Relaxed structures from a DFT study of these cases:
- (cyclopentadienyl)tris(dimethylamido)hafnium adsorbed on a full inhibitor layer of methanesulfonic acid (bound by MeSO3H → CH3SO3* + ½ H2; 6.1 per nm²) on bare W(110)
- the reaction HfCp(NMe2)3 → C11H22HfN3* + H* (by C-H scission; HfCp(NMe2)3 = (cyclopentadienyl)tris(dimethylamido)hafnium) at a full inhibitor layer of methanesulfonic acid (bound by MeSO3H → CH3SO3* + ½ H2; 6.1 per nm²) on bare W(110)
- the reaction HfCp(NMe2)3 → Hf(C5H5)(NMe2)2* + NMe2* (HfCp(NMe2)3 = (cyclopentadienyl)tris(dimethylamido)hafnium) at a full inhibitor layer of methanesulfonic acid (bound by MeSO3H → CH3SO3* + ½ H2; 6.1 per nm²) on bare W(110)
- the reaction [CH3O3S]* + HfCp(NMe2)3 → NMe2* + [CH3O3S]Hf(C5H5)(NMe2)2* (HfCp(NMe2)3 = (cyclopentadienyl)tris(dimethylamido)hafnium) at a full inhibitor layer of methanesulfonic acid (bound by MeSO3H → CH3SO3* + ½ H2; 6.1 per nm²) on bare W(110)
- (cyclopentadienyl)tris(dimethylamido)hafnium adsorbed on a full inhibitor layer of methanesulfonic acid (bound by MeSO3H → CH3SO3* + ½ H2; 6.1 per nm²), less one molecule per cell, on bare W(110)
- the reaction HfCp(NMe2)3 → C11H22HfN3* + H* (by C-H scission; HfCp(NMe2)3 = (cyclopentadienyl)tris(dimethylamido)hafnium) at a full inhibitor layer of methanesulfonic acid (bound by MeSO3H → CH3SO3* + ½ H2; 6.1 per nm²), less one molecule per cell, on bare W(110)
- the reaction [CH3O3S]* + HfCp(NMe2)3 → NMe2* + [CH3O3S]Hf(C5H5)(NMe2)2* (HfCp(NMe2)3 = (cyclopentadienyl)tris(dimethylamido)hafnium) at a full inhibitor layer of methanesulfonic acid (bound by MeSO3H → CH3SO3* + ½ H2; 6.1 per nm²), less one molecule per cell, on bare W(110)
- the reaction HfCp(NMe2)3 → Hf(C5H5)(NMe2)2* + NMe2* (HfCp(NMe2)3 = (cyclopentadienyl)tris(dimethylamido)hafnium) at a full inhibitor layer of methanesulfonic acid (bound by MeSO3H → CH3SO3* + ½ H2; 6.1 per nm²), less one molecule per cell, on bare W(110)

They can include metastable forms and reference structures, such as a clean host or a free molecule. Learned potentials proposed many of the starting structures, and made any amorphous part.

A slab (C19H47HfN3O24S8W84), relaxed in r2SCAN+rVV10 with the first 42 atoms held:
186
Lattice="12.9382 0 0 -5.9863 11.47 0 0 0 32.5" pbc="T T F"
W 3.862 0.273 6
W 11.586 0.819 6
W 6.373 1.365 6
W 1.159 1.912 6
W 8.883 2.458 6
W 3.669 3.004 6
W -1.545 3.55 6
W 6.179 4.096 6
W 0.965 4.643 6
W 8.69 5.189 6
W 3.476 5.735 6
W -1.738 6.281 6
W 5.986 6.827 6
W 0.772 7.374 6
W 8.497 7.92 6
W 3.283 8.466 6
W -1.931 9.012 6
W 5.793 9.558 6
W 0.579 10.104 6
W -4.635 10.651 6
W 3.09 11.197 6
W 0 0 8.235
W 7.724 0.546 8.235
W 2.51 1.092 8.235
W 10.235 1.639 8.235
W 5.021 2.185 8.235
W -0.193 2.731 8.235
W 7.531 3.277 8.235
W 2.317 3.823 8.235
W 10.042 4.37 8.235
W 4.828 4.916 8.235
W -0.386 5.462 8.235
W 7.338 6.008 8.235
W 2.124 6.554 8.235
W -3.09 7.101 8.235
W 4.635 7.647 8.235
W -0.579 8.193 8.235
W 7.145 8.739 8.235
W 1.931 9.285 8.235
W -3.283 9.832 8.235
W 4.441 10.378 8.235
W -0.772 10.924 8.235
W 5.776 9.544 10.446
W 3.853 0.273 10.46
W 11.579 0.815 10.459
W 6.366 1.36 10.473
W 1.164 1.929 10.461
W 8.886 2.453 10.479
W 3.667 2.993 10.452
W -1.542 3.56 10.469
W 6.184 4.085 10.456
W 0.961 4.649 10.478
W 8.703 5.195 10.461
W 3.479 5.736 10.456
W -1.725 6.294 10.478
W 5.992 6.827 10.466
W 0.77 7.387 10.49
W 8.503 7.919 10.47
W 3.28 8.475 10.478
W -1.928 9.01 10.482
W 0.577 10.091 10.481
W -4.639 10.654 10.456
W 3.09 11.189 10.476
W 6.916 11.453 12.536
W 7.673 0.558 12.642
W 7.563 3.283 12.642
W 2.316 3.827 12.633
W 4.824 4.857 12.616
W 7.334 5.997 12.629
W 2.18 6.59 12.639
W 4.689 7.622 12.648
W 7.154 8.748 12.638
W -0.82 10.889 12.643
W 2.453 1.117 12.691
W 10.205 1.636 12.667
W 5.016 2.175 12.662
W -0.193 2.697 12.663
W 10.088 4.426 12.651
W -0.335 5.443 12.688
W -3.115 7.124 12.673
W 1.938 9.295 12.72
W -3.299 9.884 12.653
W 4.451 10.371 12.712
W -0.58 8.187 12.775
O 7.331 0.696 14.767
O 9.967 1.869 14.826
O -0.054 2.48 14.786
O 2.226 4.02 14.78
O 4.885 4.906 14.822
O 7.079 6.002 14.832
O 2.219 6.457 14.816
O 4.982 7.347 14.827
O -3.46 7.354 14.842
O 7.359 8.674 14.816
O -0.799 11.012 14.777
O 2.088 1.216 14.855
O 5.218 1.984 14.857
O 7.874 3.248 14.871
O 10.066 4.319 14.862
O 0.087 5.274 14.889
O -0.607 8.104 14.912
O 2.068 9.536 14.878
O -3.425 9.801 14.873
O 4.398 10.181 14.863
H 6.766 11.032 14.983
S 5.927 0.734 15.226
S 5.657 6.094 15.222
S 9.298 3.12 15.251
S 1.519 5.233 15.255
S -4.164 8.588 15.255
S 0.861 1.622 15.597
S 3.197 9.988 15.736
C -0.063 0.158 15.897
H 11.89 0.45 16.26
H 3.387 7.73 16.362
S -0.603 8.161 16.407
H -2.392 6.586 16.483
H -5.496 11.056 16.637
O 2.942 11.12 16.589
H -0.844 5.816 16.78
O 1.143 2.214 16.878
C 3.552 8.675 16.861
O -1.38 9.273 16.919
C 5.985 0.635 16.962
C 9.332 3.034 17.004
C 1.655 5.175 17
C 5.686 6.08 16.979
C -1.439 6.695 16.989
O 0.737 8.084 16.955
C -4.271 8.485 17.008
H 2.689 4.907 17.212
H 8.385 7.459 17.237
H 4.588 8.805 17.169
H 0.512 11.177 17.201
H 4.961 0.604 17.326
H 6.53 1.495 17.341
H 8.87 2.087 17.282
H 10.377 3.049 17.309
H 6.239 5.196 17.282
H 6.173 6.99 17.32
H 7.904 9.181 17.348
H 8.796 3.894 17.403
H 1.009 4.376 17.354
H 4.667 6.03 17.355
H 1.392 6.16 17.382
H -3.293 8.733 17.415
H 4.234 2.825 17.699
H 2.864 8.8 17.691
H -2.951 10.936 17.743
H -1.56 6.841 18.062
H 2.728 1.152 18.164
C 2.75 0.142 18.561
C 4.425 3.13 18.719
H 6.638 3.401 18.769
H -4.269 11.362 18.857
H 1.769 10.644 18.99
C 5.684 3.456 19.275
H 8.734 1.245 19.535
H -2.059 9.408 19.515
H 2.394 3.087 19.624
H 0.176 10.188 19.594
N 3.652 0.028 19.686
C 3.45 3.284 19.736
C 1.098 10.706 19.858
N 6.833 0.623 20.22
C -2.403 10.156 20.244
C 8.088 1.311 20.425
Hf 4.952 1.355 20.525
H -3.439 9.903 20.522
C 5.49 3.814 20.63
H 7.934 2.366 20.66
H 1.578 10.158 20.684
C 4.106 3.705 20.914
H -1.787 10.07 21.142
H 8.658 0.869 21.258
H 6.258 4.103 21.332
H 3.641 3.897 21.87
H 2.673 1.305 22.385
N 4.734 0.903 22.503
H 6.705 0.381 22.967
C 3.436 1.045 23.126
C 5.743 0.521 23.463
H 3.115 0.107 23.604
H 3.429 1.825 23.904
H -0.507 11.047 23.966
H 5.87 1.278 24.254

A slab (C19H47HfN3O24S8W84), relaxed in r2SCAN+rVV10 with the first 42 atoms held:
186
Lattice="12.9382 0 0 -5.9863 11.47 0 0 0 32.5" pbc="T T F"
W 3.862 0.273 6
W 11.586 0.819 6
W 6.373 1.365 6
W 1.159 1.912 6
W 8.883 2.458 6
W 3.669 3.004 6
W -1.545 3.55 6
W 6.179 4.096 6
W 0.965 4.643 6
W 8.69 5.189 6
W 3.476 5.735 6
W -1.738 6.281 6
W 5.986 6.827 6
W 0.772 7.374 6
W 8.497 7.92 6
W 3.283 8.466 6
W -1.931 9.012 6
W 5.793 9.558 6
W 0.579 10.104 6
W -4.635 10.651 6
W 3.09 11.197 6
W 0 0 8.235
W 7.724 0.546 8.235
W 2.51 1.092 8.235
W 10.235 1.639 8.235
W 5.021 2.185 8.235
W -0.193 2.731 8.235
W 7.531 3.277 8.235
W 2.317 3.823 8.235
W 10.042 4.37 8.235
W 4.828 4.916 8.235
W -0.386 5.462 8.235
W 7.338 6.008 8.235
W 2.124 6.554 8.235
W -3.09 7.101 8.235
W 4.635 7.647 8.235
W -0.579 8.193 8.235
W 7.145 8.739 8.235
W 1.931 9.285 8.235
W -3.283 9.832 8.235
W 4.441 10.378 8.235
W -0.772 10.924 8.235
W 5.777 9.544 10.446
W 3.854 0.274 10.46
W 11.58 0.815 10.459
W 6.366 1.36 10.472
W 1.164 1.929 10.461
W 8.886 2.453 10.479
W 3.667 2.993 10.451
W -1.543 3.56 10.469
W 6.185 4.085 10.456
W 0.961 4.649 10.478
W 8.703 5.195 10.461
W 3.479 5.737 10.455
W -1.725 6.293 10.478
W 5.992 6.827 10.466
W 0.769 7.387 10.49
W 8.503 7.918 10.469
W 3.28 8.475 10.479
W -1.927 9.01 10.483
W 0.578 10.091 10.48
W -4.639 10.654 10.456
W 3.09 11.189 10.476
W 6.916 11.454 12.535
W 7.673 0.559 12.642
W 7.563 3.283 12.641
W 2.316 3.828 12.632
W 4.824 4.857 12.615
W 7.335 5.997 12.629
W 2.179 6.59 12.638
W 4.69 7.622 12.649
W 7.155 8.747 12.637
W -0.82 10.889 12.642
W 2.453 1.116 12.69
W 10.206 1.636 12.667
W 5.016 2.177 12.66
W -0.193 2.696 12.664
W 10.087 4.425 12.651
W -0.335 5.442 12.688
W -3.115 7.124 12.672
W 1.939 9.296 12.721
W -3.299 9.883 12.653
W 4.452 10.371 12.712
W -0.579 8.187 12.774
O 7.328 0.698 14.769
O 9.966 1.868 14.824
O -0.051 2.479 14.788
O 2.225 4.02 14.78
O 4.884 4.902 14.817
O 7.079 5.997 14.834
O 2.218 6.456 14.815
O 4.983 7.343 14.831
O -3.458 7.353 14.842
O 7.36 8.672 14.814
O -0.801 11.015 14.775
O 2.091 1.215 14.853
O 5.214 1.989 14.85
O 7.873 3.248 14.869
O 10.065 4.317 14.864
O 0.085 5.274 14.889
O -0.605 8.107 14.913
O 2.07 9.536 14.877
O -3.426 9.8 14.872
O 4.4 10.182 14.863
H 6.772 11.031 14.983
S 5.923 0.739 15.223
S 5.656 6.089 15.222
S 9.296 3.118 15.25
S 1.517 5.232 15.255
S -4.164 8.587 15.253
S 0.866 1.621 15.598
S 3.199 9.988 15.736
C -0.059 0.157 15.897
H 11.895 0.449 16.26
H 3.385 7.729 16.361
S -0.598 8.172 16.409
H -2.394 6.606 16.508
H -5.492 11.055 16.638
O 2.943 11.119 16.589
H -0.845 5.828 16.777
O 1.152 2.212 16.879
C 3.557 8.674 16.859
O -1.375 9.286 16.917
C 5.971 0.652 16.96
C 9.326 3.025 17.002
C 1.652 5.176 17
C 5.678 6.061 16.979
C -1.433 6.709 16.999
O 0.742 8.097 16.957
C -4.271 8.485 17.006
H 2.685 4.904 17.214
H 8.381 7.46 17.236
H 4.595 8.8 17.16
H 0.538 11.221 17.211
H 4.947 0.579 17.316
H 6.473 1.541 17.335
H 8.864 2.076 17.274
H 10.37 3.04 17.311
H 6.206 5.158 17.277
H 4.656 6.036 17.349
H 6.189 6.953 17.333
H 7.908 9.184 17.347
H 8.787 3.881 17.405
H 1.002 4.38 17.356
H 1.393 6.163 17.38
H -3.291 8.729 17.411
H 2.874 8.802 17.693
H -2.983 10.934 17.726
H 4.19 2.82 17.791
H -1.537 6.852 18.075
H 2.689 1.129 18.214
C 2.724 0.106 18.573
C 4.39 3.089 18.82
H 6.598 3.396 18.853
H 1.752 10.557 18.931
H -4.29 11.304 18.873
H 8.714 1.177 19.414
C 5.651 3.41 19.373
H -2.084 9.338 19.445
H 0.17 10.109 19.571
H 2.372 2.975 19.748
N -2.347 11.424 19.683
C 1.1 10.626 19.814
C 3.427 3.182 19.854
N 6.847 0.545 20.177
C -2.414 10.065 20.201
C 8.108 1.235 20.332
Hf 4.964 1.245 20.546
H -3.447 9.808 20.487
H 7.961 2.288 20.583
H 1.597 10.08 20.631
C 5.47 3.699 20.746
C 4.091 3.558 21.043
H 8.715 0.788 21.135
H -1.784 9.948 21.085
H 6.244 3.964 21.453
H 3.637 3.7 22.012
H 2.716 1.019 22.435
N 4.794 0.7 22.505
H 6.796 0.263 22.922
C 3.503 0.769 23.155
C 5.836 0.33 23.435
H -2.755 11.273 23.61
H -0.358 10.823 23.9
H 3.478 1.523 23.958
H 5.935 1.058 24.256

A slab (C19H47HfN3O24S8W84), relaxed in r2SCAN+rVV10 with the first 42 atoms held:
186
Lattice="12.9382 0 0 -5.9863 11.47 0 0 0 32.5" pbc="T T F"
W 3.862 0.273 6
W 11.586 0.819 6
W 6.373 1.365 6
W 1.159 1.912 6
W 8.883 2.458 6
W 3.669 3.004 6
W -1.545 3.55 6
W 6.179 4.096 6
W 0.965 4.643 6
W 8.69 5.189 6
W 3.476 5.735 6
W -1.738 6.281 6
W 5.986 6.827 6
W 0.772 7.374 6
W 8.497 7.92 6
W 3.283 8.466 6
W -1.931 9.012 6
W 5.793 9.558 6
W 0.579 10.104 6
W -4.635 10.651 6
W 3.09 11.197 6
W 0 0 8.235
W 7.724 0.546 8.235
W 2.51 1.092 8.235
W 10.235 1.639 8.235
W 5.021 2.185 8.235
W -0.193 2.731 8.235
W 7.531 3.277 8.235
W 2.317 3.823 8.235
W 10.042 4.37 8.235
W 4.828 4.916 8.235
W -0.386 5.462 8.235
W 7.338 6.008 8.235
W 2.124 6.554 8.235
W -3.09 7.101 8.235
W 4.635 7.647 8.235
W -0.579 8.193 8.235
W 7.145 8.739 8.235
W 1.931 9.285 8.235
W -3.283 9.832 8.235
W 4.441 10.378 8.235
W -0.772 10.924 8.235
W 3.663 2.999 10.444
W 6.178 4.093 10.437
W 3.849 0.267 10.467
W 11.579 0.819 10.481
W 6.366 1.359 10.455
W 1.156 1.908 10.487
W 8.887 2.452 10.469
W -1.547 3.56 10.461
W 0.961 4.645 10.475
W 8.701 5.197 10.455
W 3.477 5.743 10.45
W -1.726 6.286 10.476
W 5.989 6.836 10.465
W 0.769 7.38 10.491
W 8.502 7.922 10.47
W 3.281 8.474 10.478
W -1.926 9 10.476
W 5.785 9.566 10.467
W 0.573 10.085 10.474
W -4.64 10.648 10.469
W 3.094 11.186 10.47
W 7.673 0.545 12.607
W 5.05 2.178 12.641
W 7.526 3.306 12.599
W 2.325 3.837 12.637
W 10.073 4.42 12.646
W 4.817 4.862 12.598
W 7.328 6.004 12.619
W 2.173 6.586 12.637
W 7.156 8.745 12.647
W -0.814 10.868 12.639
W 2.562 1.065 12.669
W 10.161 1.65 12.673
W -0.21 2.693 12.709
W -0.344 5.411 12.692
W -3.119 7.11 12.667
W 4.688 7.622 12.655
W 1.927 9.284 12.718
W -3.28 9.86 12.651
W 4.425 10.363 12.73
W 6.9 11.431 12.693
W -0.578 8.173 12.768
H 1.487 2.396 13.482
C -0.336 1.725 14.647
H -5.082 11.287 14.597
O 7.398 0.647 14.708
O 9.635 1.892 14.814
O 5.339 1.979 14.783
O 7.651 3.342 14.778
O 2.235 4.03 14.807
O 9.889 4.336 14.839
O 4.882 4.886 14.777
O 7.069 6.001 14.832
O 2.182 6.46 14.819
O -3.465 7.32 14.842
O 4.973 7.327 14.841
O 7.37 8.669 14.819
O 4.317 10.105 14.837
O -0.755 11.015 14.794
C -0.021 0.318 14.941
O 0.073 5.23 14.906
O -0.615 8.055 14.91
O 1.996 9.479 14.877
O -3.394 9.76 14.878
O 2.663 1.266 15.14
S 6.009 0.731 15.203
S 9.052 3.176 15.219
S 5.644 6.065 15.213
S 1.51 5.223 15.269
S -4.156 8.559 15.259
S 3.138 9.905 15.732
C -1.018 2.165 15.781
H -1.376 3.175 15.905
C 6.361 11.416 16.162
H 3.305 7.641 16.348
S -0.591 8.086 16.401
S 2.772 1.652 16.537
H -2.385 6.513 16.452
H 6.361 10.421 16.578
O 2.905 11.02 16.611
C 11.721 1.087 16.701
H -0.848 5.752 16.838
C 3.518 8.582 16.836
O 3.812 2.595 16.873
O 0.747 7.998 16.945
O -1.351 9.201 16.937
H -2.257 10.995 16.922
C 6.152 0.689 16.954
C 8.99 3.196 16.971
C 1.654 5.167 17.015
C 5.634 5.969 16.97
C -1.451 6.637 16.989
C -4.265 8.468 17.013
O 1.473 2.155 17.112
H 4.573 8.687 17.086
H 7.209 0.78 17.174
H 2.658 4.794 17.213
H 6.086 5.013 17.23
H 8.475 2.296 17.297
H 8.443 4.093 17.26
H 4.602 5.998 17.31
H 8.376 7.449 17.254
H 7.926 9.189 17.338
H -0.169 11.17 17.267
C 3.007 0.154 17.431
H 10.899 1.05 17.411
H 5.541 1.487 17.368
H 10.006 3.21 17.368
H 0.941 4.432 17.378
H 1.463 6.165 17.402
H 6.195 6.808 17.378
H -3.28 8.698 17.417
H -3.944 11.117 17.435
H 2.88 8.728 17.702
H -1.613 6.819 18.051
H 3.316 0.397 18.448
H 5.107 10.712 18.604
Hf 0.121 1.651 18.657
H 3.112 3.21 18.865
H 6.199 9.355 18.902
N 11.447 2.747 19.341
H -2.243 4.727 19.289
C 5.858 10.328 19.298
H -0.478 4.591 19.393
H 10.12 1.113 19.52
N 6.964 11.247 19.472
H 9.346 2.699 19.627
C -1.417 4.14 19.726
C 10.255 2.134 19.889
C 2.754 3.156 19.889
N 1.476 2.488 19.962
H -4.582 9.734 19.973
H 2.691 4.179 20.297
H 5.356 10.117 20.254
C -4.99 10.677 20.373
H 3.518 2.631 20.487
H -4.16 11.365 20.524
H -1.477 4.268 20.819
H 10.287 2.085 20.989
C 1.026 2.445 21.345
H 0.056 1.946 21.436
H -5.428 10.444 21.355
H 0.924 3.456 21.767
H 1.738 1.898 21.981

A slab (C19H47HfN3O24S8W84), relaxed in r2SCAN+rVV10 with the first 42 atoms held:
186
Lattice="12.9382 0 0 -5.9863 11.47 0 0 0 32.5" pbc="T T F"
W 3.862 0.273 6
W 11.586 0.819 6
W 6.373 1.365 6
W 1.159 1.912 6
W 8.883 2.458 6
W 3.669 3.004 6
W -1.545 3.55 6
W 6.179 4.096 6
W 0.965 4.643 6
W 8.69 5.189 6
W 3.476 5.735 6
W -1.738 6.281 6
W 5.986 6.827 6
W 0.772 7.374 6
W 8.497 7.92 6
W 3.283 8.466 6
W -1.931 9.012 6
W 5.793 9.558 6
W 0.579 10.104 6
W -4.635 10.651 6
W 3.09 11.197 6
W 0 0 8.235
W 7.724 0.546 8.235
W 2.51 1.092 8.235
W 10.235 1.639 8.235
W 5.021 2.185 8.235
W -0.193 2.731 8.235
W 7.531 3.277 8.235
W 2.317 3.823 8.235
W 10.042 4.37 8.235
W 4.828 4.916 8.235
W -0.386 5.462 8.235
W 7.338 6.008 8.235
W 2.124 6.554 8.235
W -3.09 7.101 8.235
W 4.635 7.647 8.235
W -0.579 8.193 8.235
W 7.145 8.739 8.235
W 1.931 9.285 8.235
W -3.283 9.832 8.235
W 4.441 10.378 8.235
W -0.772 10.924 8.235
W 3.855 0.261 10.441
W 3.668 3.007 10.433
W 6.176 4.094 10.439
W -4.652 10.636 10.449
W 11.58 0.821 10.485
W 6.367 1.362 10.459
W 1.155 1.912 10.469
W 8.886 2.454 10.469
W -1.546 3.56 10.467
W 0.962 4.642 10.488
W 8.702 5.198 10.46
W 3.474 5.743 10.456
W -1.725 6.287 10.483
W 5.989 6.84 10.467
W 0.772 7.376 10.496
W 8.504 7.92 10.474
W 3.28 8.476 10.482
W -1.923 8.993 10.473
W 5.783 9.565 10.466
W 0.577 10.086 10.475
W 3.094 11.192 10.475
W 2.533 1.049 12.548
W 7.66 0.56 12.625
W 5.024 2.182 12.647
W 7.52 3.304 12.602
W 4.819 4.863 12.602
W 7.332 6.017 12.625
W 2.178 6.583 12.648
W -3.284 9.867 12.631
W -0.817 10.878 12.629
W 10.167 1.655 12.675
W -0.197 2.7 12.746
W 2.341 3.82 12.656
W 10.079 4.424 12.658
W -0.336 5.412 12.712
W -3.122 7.113 12.688
W 4.69 7.629 12.657
W 7.154 8.761 12.655
W 1.928 9.296 12.719
W 4.436 10.382 12.733
W 6.899 11.446 12.696
W -0.576 8.172 12.778
H 1.565 2.34 13.512
O 7.324 0.699 14.733
H 1.279 0.289 14.76
O 9.689 1.877 14.805
C -0.146 2.029 14.795
O 5.215 1.98 14.806
O 7.666 3.314 14.75
O 2.255 4.016 14.829
O 4.894 4.896 14.781
O 7.077 6.017 14.832
O 2.206 6.447 14.833
O 4.981 7.338 14.841
O 7.375 8.732 14.825
O -3.381 9.827 14.813
O 4.35 10.131 14.845
O -0.786 11.007 14.753
O 9.884 4.321 14.867
O 0.092 5.246 14.897
O -3.47 7.392 14.881
O -0.629 8.095 14.906
O 2.016 9.525 14.871
C 0.248 0.614 14.951
S 5.921 0.741 15.21
S 9.063 3.143 15.218
S 5.653 6.078 15.218
S 1.524 5.212 15.283
S -4.146 8.653 15.261
S 3.159 9.94 15.73
C -0.899 2.336 15.919
C 12.534 0.101 16.106
H -1.367 3.293 16.093
H 3.269 7.674 16.337
S -0.598 8.15 16.404
H 6.552 10.543 16.433
O 3.046 0.941 16.497
H -2.465 6.67 16.596
O 2.929 11.063 16.601
C 11.838 1.15 16.708
H -0.936 5.811 16.703
C 3.517 8.606 16.827
O 0.745 8.033 16.929
O -1.337 9.285 16.923
C 6.02 0.663 16.952
C 8.914 3.081 16.956
C 1.609 5.132 17.027
C 5.642 5.987 16.974
C -1.462 6.709 17.003
C -4.228 8.711 17.012
H 4.577 8.677 17.062
H 7.03 0.333 17.186
H 8.35 2.178 17.182
H 6.078 5.026 17.24
H -0.684 11.367 17.238
H 8.374 3.974 17.266
H 0.919 4.346 17.329
H 2.618 4.804 17.276
H 4.61 6.027 17.313
H -4.825 9.584 17.271
H 10.975 1.014 17.361
H 5.764 1.639 17.358
H 9.9 3.028 17.421
H 1.349 6.11 17.427
H 6.213 6.819 17.379
H 8.243 7.789 17.353
H -3.208 8.823 17.378
S 2.949 1.677 17.725
H 2.893 8.764 17.701
O 3.846 2.8 17.912
O 1.523 2.14 17.965
H -1.471 6.817 18.088
H 5.03 10.64 18.359
H 6.124 9.305 18.748
H -3.446 11.162 18.923
H 4.251 0.174 19
Hf -0.178 1.595 19.023
C 3.225 0.529 19.055
H 10.22 4.565 19.221
C 5.634 10.205 19.157
N 11.001 2.603 19.42
H 9.726 0.927 19.527
H 8.885 2.48 19.531
H -0.97 4.469 19.48
N 6.608 11.143 19.679
C -1.927 4.011 19.752
C 9.79 1.96 19.883
H 2.459 3.426 19.879
H 4.945 9.862 19.944
H 3.04 1.032 20.002
H -5.011 9.651 20.393
N 0.787 2.408 20.647
C 1.935 3.269 20.82
H -2.081 4.183 20.828
C 7.369 10.531 20.752
H 9.728 1.939 20.984
H 1.636 4.253 21.214
H -4.855 11.239 21.17
H 2.654 2.853 21.546
H 6.711 10.185 21.562
H -0.808 1.633 21.795
C 0.081 2.261 21.909
H -0.243 3.232 22.311
H 0.719 1.792 22.673

A slab (C19H47HfN3O24S8W84), relaxed in r2SCAN+rVV10 with the first 42 atoms held:
186
Lattice="12.9382 0 0 -5.9863 11.47 0 0 0 32.5" pbc="T T F"
W 3.862 0.273 6
W 11.586 0.819 6
W 6.373 1.365 6
W 1.159 1.912 6
W 8.883 2.458 6
W 3.669 3.004 6
W -1.545 3.55 6
W 6.179 4.096 6
W 0.965 4.643 6
W 8.69 5.189 6
W 3.476 5.735 6
W -1.738 6.281 6
W 5.986 6.827 6
W 0.772 7.374 6
W 8.497 7.92 6
W 3.283 8.466 6
W -1.931 9.012 6
W 5.793 9.558 6
W 0.579 10.104 6
W -4.635 10.651 6
W 3.09 11.197 6
W 0 0 8.235
W 7.724 0.546 8.235
W 2.51 1.092 8.235
W 10.235 1.639 8.235
W 5.021 2.185 8.235
W -0.193 2.731 8.235
W 7.531 3.277 8.235
W 2.317 3.823 8.235
W 10.042 4.37 8.235
W 4.828 4.916 8.235
W -0.386 5.462 8.235
W 7.338 6.008 8.235
W 2.124 6.554 8.235
W -3.09 7.101 8.235
W 4.635 7.647 8.235
W -0.579 8.193 8.235
W 7.145 8.739 8.235
W 1.931 9.285 8.235
W -3.283 9.832 8.235
W 4.441 10.378 8.235
W -0.772 10.924 8.235
W 3.675 3.014 10.45
W -4.655 10.637 10.44
W 3.853 0.272 10.456
W 11.574 0.797 10.458
W 6.369 1.369 10.474
W 1.158 1.922 10.451
W 8.888 2.454 10.483
W -1.538 3.553 10.473
W 6.186 4.091 10.46
W 0.977 4.661 10.47
W 8.709 5.194 10.466
W 3.476 5.739 10.466
W -1.723 6.294 10.481
W 5.991 6.828 10.468
W 0.77 7.386 10.495
W 8.504 7.917 10.474
W 3.276 8.476 10.482
W -1.926 9.005 10.482
W 5.773 9.546 10.454
W 0.574 10.094 10.485
W 3.093 11.195 10.483
W 12.921 0.012 12.581
W 7.686 0.565 12.635
W 2.453 1.08 12.561
W -0.197 2.693 12.57
W 7.563 3.29 12.649
W 4.828 4.877 12.624
W 7.335 6.011 12.637
W 7.144 8.761 12.636
W -0.819 10.888 12.646
W 10.221 1.639 12.704
W 5.049 2.185 12.679
W 2.299 3.824 12.678
W 10.092 4.428 12.66
W -0.338 5.429 12.678
W 2.17 6.581 12.651
W -3.124 7.133 12.686
W 4.682 7.625 12.661
W 1.938 9.298 12.72
W -3.305 9.897 12.654
W 4.459 10.381 12.729
W -0.587 8.183 12.781
H 3.292 2.37 13.603
O 7.404 0.679 14.76
O 7.856 3.262 14.842
O 4.886 4.914 14.825
O 7.07 6.028 14.821
O 2.149 6.424 14.849
O 4.968 7.349 14.822
O 7.33 8.748 14.801
O -3.431 9.841 14.847
O -0.746 11.026 14.789
O 9.96 1.906 14.855
O 5.321 1.986 14.902
O 2.11 3.973 14.879
O 10.037 4.343 14.875
O -0.004 5.238 14.887
O -3.504 7.403 14.868
O -0.668 8.125 14.921
O 2.075 9.525 14.873
O 4.415 10.143 14.865
S 5.653 6.105 15.242
S 6.016 0.722 15.255
S 9.266 3.148 15.28
S 1.42 5.219 15.282
S -4.199 8.649 15.257
H 3.123 1.39 15.532
S 3.21 9.954 15.738
H 1.912 0.2 16.307
C 2.576 1.052 16.412
H 3.34 7.685 16.355
S -0.663 8.203 16.416
H 6.118 11.152 16.536
H -1.081 5.863 16.598
O 2.975 11.082 16.598
H 3.994 3.08 16.688
H -2.565 6.783 16.71
H -0.193 1.29 16.877
C 3.53 8.626 16.853
O -1.411 9.338 16.924
C 6.096 0.596 16.989
C 9.238 3.073 17.027
C 1.468 5.203 17.029
C 5.696 6.09 16.986
C -1.526 6.76 17.013
O 0.678 8.098 16.958
C -4.317 8.671 17
H 4.567 8.726 17.162
H 0.785 11.24 17.205
H 5.095 0.352 17.335
C 12.238 0.431 17.329
H 8.837 2.095 17.293
H 2.516 5.138 17.31
H 6.329 5.266 17.312
H 6.12 7.031 17.328
H 8.245 7.703 17.33
H 7.94 9.481 17.264
H 6.46 1.528 17.419
H 10.269 3.164 17.368
H 8.617 3.872 17.434
H 0.928 4.316 17.355
H 4.691 5.966 17.381
H 1.034 6.133 17.39
H -3.32 8.876 17.383
H 11.234 0.746 17.636
N 2.717 1.63 17.553
C 3.674 2.731 17.671
H 2.846 8.772 17.684
H -1.429 6.792 18.098
H 4.541 2.407 18.253
H 3.235 3.535 18.251
N -5.926 11.372 18.454
H 6.135 9.446 18.642
O 7.447 4.737 19.13
C 6.263 10.382 19.206
Hf 1.699 0.713 19.298
H 1.155 3.899 19.426
H -0.95 10.513 19.397
O 6.374 2.567 19.486
H -2.531 8.656 19.483
H 5.262 10.75 19.467
O 5.078 4.623 19.732
N -3.019 10.683 19.73
S 6.396 3.993 19.829
H -4.244 8.968 19.795
H 4.519 0.668 19.852
C -3.231 9.287 20.046
C -1.647 11.072 20.033
C 1.255 3.073 20.113
H 6.778 10.118 20.137
H -0.838 2.328 20.308
C 0.201 2.268 20.596
H 3.438 3.115 20.58
C 2.464 2.666 20.743
H -3.064 9.089 21.115
H -1.394 10.868 21.084
C 0.761 1.333 21.5
C 2.153 1.598 21.606
C 6.84 4.064 21.554
H 7.816 3.599 21.68
H 6.874 5.108 21.857
H 0.221 0.565 22.036
H 6.088 3.527 22.129
H 2.852 1.047 22.217
